Relaxed structures from a DFT study of AlCl3 adsorbed on bare monoclinic WO3(001)

They can include metastable forms and reference structures, such as a clean host or a free molecule. Learned potentials proposed many of the starting structures, and made any amorphous part.

A slab (AlCl3O96W32), relaxed in r2SCAN+rVV10 with the first 64 atoms held:
132
Lattice="10.4162 0 0 -0.0416 10.4161 0 0 0 37" pbc="T T F"
O 4.424 1.112 5
O 9.318 1.441 5.007
O 9.612 6.32 5
O 4.089 6.649 5.007
W 4.149 1.048 6.661
W 9.277 1.123 6.662
O 8.126 4.812 6.746
O 2.88 4.854 6.699
W 4.048 6.331 6.662
W 9.336 6.256 6.661
O 2.897 10.02 6.746
O 8.067 10.062 6.699
O 2.665 2.281 6.782
O 5.561 5.127 6.781
O 7.852 7.489 6.782
O 0.332 10.335 6.781
O 7.856 2.3 7.171
O 0.109 2.528 7.24
O 5.28 2.561 7.194
O 0.368 5.108 7.168
O 2.628 7.508 7.171
O 5.297 7.737 7.24
O 0.051 7.769 7.194
O 5.555 10.316 7.168
W 1.564 3.659 7.407
W 6.673 3.763 7.408
W 6.751 8.867 7.407
W 1.444 8.971 7.408
O 9.296 0.739 8.964
O 3.805 1.02 8.976
O 4.067 5.947 8.964
O 8.992 6.228 8.976
O 1.916 3.687 9.095
O 6.723 4.072 9.104
O 7.103 8.895 9.095
O 1.494 9.28 9.104
W 4.215 0.994 10.665
W 9.344 1.102 10.664
O 0.459 2.131 10.727
O 5.624 2.179 10.667
O 8.207 2.538 10.728
O 0.05 4.708 10.725
W 9.402 6.202 10.665
W 4.115 6.31 10.664
O 5.646 7.339 10.727
O 0.395 7.387 10.667
O 2.978 7.746 10.728
O 5.237 9.916 10.725
O 3.039 2.491 11.233
O 5.211 4.751 11.222
O 2.626 5.152 11.223
O 8.226 7.699 11.233
O -0.018 9.959 11.222
O 7.813 10.36 11.223
W 1.601 3.622 11.293
W 6.707 3.693 11.293
O 7.883 5.107 11.284
W 6.788 8.83 11.293
W 1.478 8.902 11.293
O 2.654 10.315 11.284
O 4.554 1.029 12.857
O 9.432 1.367 12.868
O 9.741 6.237 12.857
O 4.203 6.575 12.868
O 6.742 3.262 12.976
O 1.217 3.594 12.989
O 1.522 8.48 12.986
O 6.396 8.795 12.988
W 9.346 6.184 14.55
O 8.277 9.922 14.544
W 9.457 0.941 14.554
W 4.175 1 14.562
O 2.729 2.132 14.627
O 3.084 4.732 14.585
O 8.332 4.656 14.616
O 5.757 5.115 14.631
W 4.246 6.147 14.564
O 7.903 7.317 14.616
O 0.52 10.319 14.626
O 3.099 9.9 14.687
O 7.952 2.086 15.11
O 5.291 2.525 15.081
O 0.509 5.139 15.104
O 2.725 7.317 15.113
O 0.05 7.715 15.061
W 1.57 8.729 15.146
O 5.707 10.35 15.092
O 0.124 2.471 15.157
W 6.82 3.531 15.185
W 1.553 3.621 15.182
O 5.315 7.681 15.182
W 6.746 8.833 15.163
O 9.444 0.643 16.733
O 9.093 6.112 16.731
O 4.011 1.015 16.772
O 4.237 5.825 16.771
O 7.201 8.824 16.84
O 1.947 3.569 16.872
O 6.846 3.886 16.885
O 1.505 9.044 16.876
W 9.421 0.992 18.427
W 9.423 6.073 18.427
W 4.28 0.893 18.479
W 4.222 6.207 18.469
O 3.077 7.638 18.489
O 8.326 2.432 18.638
O 0.17 4.666 18.647
O 5.75 7.274 18.58
O 5.376 9.867 18.591
O 0.507 2.024 18.732
O 5.706 2.072 18.733
O 0.475 7.249 18.687
O 2.706 10.227 18.818
O 2.796 5.051 19.021
O 8.395 7.583 19.024
W 1.536 8.8 18.99
O 3.156 2.345 19.097
O 5.355 4.739 19.106
O 8.041 5.039 19.121
W 6.908 8.726 19.128
O 0.071 9.895 19.067
O 7.988 10.298 19.062
W 1.717 3.528 19.195
W 6.786 3.583 19.226
O 1.857 8.586 20.728
O 6.634 8.685 20.789
O 6.875 3.294 20.883
O 1.422 3.55 20.855
Cl 4.254 6.799 21.233
Cl 4.245 0.159 21.352
Al 3.264 8.659 21.84
Cl 2.749 8.591 23.85

A slab (AlCl3O96W32), relaxed in r2SCAN+rVV10 with the first 64 atoms held:
132
Lattice="10.4162 0 0 -0.0416 10.4161 0 0 0 37" pbc="T T F"
O 4.424 1.112 5
O 9.318 1.441 5.007
O 9.612 6.32 5
O 4.089 6.649 5.007
W 4.149 1.048 6.661
W 9.277 1.123 6.662
O 8.126 4.812 6.746
O 2.88 4.854 6.699
W 4.048 6.331 6.662
W 9.336 6.256 6.661
O 2.897 10.02 6.746
O 8.067 10.062 6.699
O 2.665 2.281 6.782
O 5.561 5.127 6.781
O 7.852 7.489 6.782
O 0.332 10.335 6.781
O 7.856 2.3 7.171
O 0.109 2.528 7.24
O 5.28 2.561 7.194
O 0.368 5.108 7.168
O 2.628 7.508 7.171
O 5.297 7.737 7.24
O 0.051 7.769 7.194
O 5.555 10.316 7.168
W 1.564 3.659 7.407
W 6.673 3.763 7.408
W 6.751 8.867 7.407
W 1.444 8.971 7.408
O 9.296 0.739 8.964
O 3.805 1.02 8.976
O 4.067 5.947 8.964
O 8.992 6.228 8.976
O 1.916 3.687 9.095
O 6.723 4.072 9.104
O 7.103 8.895 9.095
O 1.494 9.28 9.104
W 4.215 0.994 10.665
W 9.344 1.102 10.664
O 0.459 2.131 10.727
O 5.624 2.179 10.667
O 8.207 2.538 10.728
O 0.05 4.708 10.725
W 9.402 6.202 10.665
W 4.115 6.31 10.664
O 5.646 7.339 10.727
O 0.395 7.387 10.667
O 2.978 7.746 10.728
O 5.237 9.916 10.725
O 3.039 2.491 11.233
O 5.211 4.751 11.222
O 2.626 5.152 11.223
O 8.226 7.699 11.233
O -0.018 9.959 11.222
O 7.813 10.36 11.223
W 1.601 3.622 11.293
W 6.707 3.693 11.293
O 7.883 5.107 11.284
W 6.788 8.83 11.293
W 1.478 8.902 11.293
O 2.654 10.315 11.284
O 4.554 1.029 12.857
O 9.432 1.367 12.868
O 9.741 6.237 12.857
O 4.203 6.575 12.868
O 6.736 3.254 12.976
O 1.21 3.594 12.989
O 1.507 8.467 12.984
O 6.4 8.788 12.986
O 8.261 9.914 14.546
W 9.454 0.925 14.55
W 4.169 0.98 14.552
O 2.725 2.12 14.597
O 3.082 4.726 14.6
O 8.336 4.662 14.604
O 5.755 5.102 14.605
W 4.248 6.138 14.559
W 9.355 6.175 14.563
O 3.101 9.879 14.598
O 0.513 10.305 14.62
O 7.926 7.327 14.652
O 7.951 2.085 15.112
O 0.112 2.452 15.148
O 5.287 2.51 15.121
O 0.509 5.124 15.118
O 2.735 7.311 15.113
O 0.078 7.708 15.127
W 1.589 8.728 15.148
O 5.701 10.344 15.085
W 6.814 3.522 15.173
W 1.546 3.596 15.162
O 5.32 7.672 15.159
W 6.743 8.826 15.186
O 9.408 0.569 16.717
O 3.916 0.894 16.718
O 1.94 3.475 16.846
O 4.288 5.861 16.765
O 9.086 6.101 16.78
O 6.867 3.938 16.859
O 7.12 8.821 16.881
O 1.651 9.14 16.864
W 9.317 0.946 18.403
W 4.27 0.995 18.408
O 7.94 2.121 18.539
W 4.132 6.156 18.469
W 9.468 6.166 18.473
O 2.704 7.31 18.503
O 0.139 7.656 18.504
O 5.332 2.468 18.554
O 0.464 4.968 18.557
O 0.128 2.33 18.698
O 5.325 7.609 18.708
O 5.638 10.268 18.742
O 3.068 4.67 18.9
W 1.593 8.886 18.976
O 3.112 9.911 19.013
O 0.406 10.266 19.003
O 2.812 2.003 19.086
W 1.613 3.487 19.129
O 8.324 4.736 19.099
O 5.617 5.08 19.117
O 8.005 7.305 19.054
O 8.265 9.995 19.143
W 6.811 3.666 19.16
W 6.792 8.712 19.224
O 1.554 8.467 20.698
O 6.774 3.234 20.79
O 1.397 3.607 20.796
O 6.546 8.732 20.888
Cl 10.121 6.17 21.252
Cl 3.539 6.276 21.337
Al 1.59 7.113 21.856
Cl 1.519 7.633 23.863

A slab (AlCl3O96W32), relaxed in r2SCAN+rVV10 with the first 64 atoms held:
132
Lattice="10.4162 0 0 -0.0416 10.4161 0 0 0 37" pbc="T T F"
O 4.424 1.112 5
O 9.318 1.441 5.007
O 9.612 6.32 5
O 4.089 6.649 5.007
W 4.149 1.048 6.661
W 9.277 1.123 6.662
O 8.126 4.812 6.746
O 2.88 4.854 6.699
W 4.048 6.331 6.662
W 9.336 6.256 6.661
O 2.897 10.02 6.746
O 8.067 10.062 6.699
O 2.665 2.281 6.782
O 5.561 5.127 6.781
O 7.852 7.489 6.782
O 0.332 10.335 6.781
O 7.856 2.3 7.171
O 0.109 2.528 7.24
O 5.28 2.561 7.194
O 0.368 5.108 7.168
O 2.628 7.508 7.171
O 5.297 7.737 7.24
O 0.051 7.769 7.194
O 5.555 10.316 7.168
W 1.564 3.659 7.407
W 6.673 3.763 7.408
W 6.751 8.867 7.407
W 1.444 8.971 7.408
O 9.296 0.739 8.964
O 3.805 1.02 8.976
O 4.067 5.947 8.964
O 8.992 6.228 8.976
O 1.916 3.687 9.095
O 6.723 4.072 9.104
O 7.103 8.895 9.095
O 1.494 9.28 9.104
W 4.215 0.994 10.665
W 9.344 1.102 10.664
O 0.459 2.131 10.727
O 5.624 2.179 10.667
O 8.207 2.538 10.728
O 0.05 4.708 10.725
W 9.402 6.202 10.665
W 4.115 6.31 10.664
O 5.646 7.339 10.727
O 0.395 7.387 10.667
O 2.978 7.746 10.728
O 5.237 9.916 10.725
O 3.039 2.491 11.233
O 5.211 4.751 11.222
O 2.626 5.152 11.223
O 8.226 7.699 11.233
O -0.018 9.959 11.222
O 7.813 10.36 11.223
W 1.601 3.622 11.293
W 6.707 3.693 11.293
O 7.883 5.107 11.284
W 6.788 8.83 11.293
W 1.478 8.902 11.293
O 2.654 10.315 11.284
O 4.554 1.029 12.857
O 9.432 1.367 12.868
O 9.741 6.237 12.857
O 4.203 6.575 12.868
O 6.737 3.254 12.976
O 1.21 3.593 12.989
O 1.509 8.468 12.983
O 6.401 8.787 12.987
W 9.454 0.923 14.55
O 8.264 9.912 14.547
W 4.169 0.981 14.552
O 2.724 2.117 14.598
O 3.083 4.724 14.594
O 8.339 4.662 14.606
O 5.756 5.102 14.604
W 4.247 6.137 14.558
W 9.356 6.178 14.563
O 3.103 9.877 14.6
O 0.516 10.307 14.619
O 7.925 7.325 14.655
O 7.949 2.084 15.107
O 0.112 2.454 15.149
O 5.286 2.512 15.123
O 0.511 5.126 15.119
O 2.734 7.309 15.118
O 0.077 7.711 15.121
W 1.591 8.729 15.15
O 5.705 10.345 15.081
W 6.816 3.523 15.172
W 1.546 3.597 15.16
O 5.317 7.673 15.158
W 6.74 8.826 15.185
O 9.407 0.577 16.711
O 3.926 0.878 16.721
O 1.951 3.477 16.842
O 4.294 5.85 16.761
O 9.099 6.106 16.784
O 6.876 3.939 16.858
O 7.112 8.821 16.881
O 1.642 9.141 16.866
W 9.373 0.918 18.405
W 4.325 0.962 18.403
O 5.72 2.122 18.484
W 4.171 6.122 18.471
W 9.514 6.13 18.47
O 0.511 7.302 18.459
O 3.087 7.622 18.517
O 8.335 2.409 18.56
O 0.171 4.616 18.579
O 0.489 1.97 18.741
O 2.743 4.984 18.838
O 5.67 7.271 18.766
O 5.368 9.934 18.776
O 8.356 7.578 19.033
W 1.63 8.851 18.976
O 0.115 9.887 18.988
O 3.184 2.324 19.062
W 1.643 3.45 19.124
O 5.348 4.717 19.075
O 2.812 10.237 19.062
O 7.991 10.263 19.088
W 6.86 3.629 19.151
O 8.065 5.026 19.155
W 6.851 8.67 19.228
O 1.643 8.405 20.692
O 6.854 3.173 20.775
O 1.461 3.535 20.798
O 6.659 8.668 20.899
Cl 10.233 6.088 21.247
Cl 3.664 6.246 21.324
Al 1.694 7.048 21.844
Cl 1.626 7.557 23.855
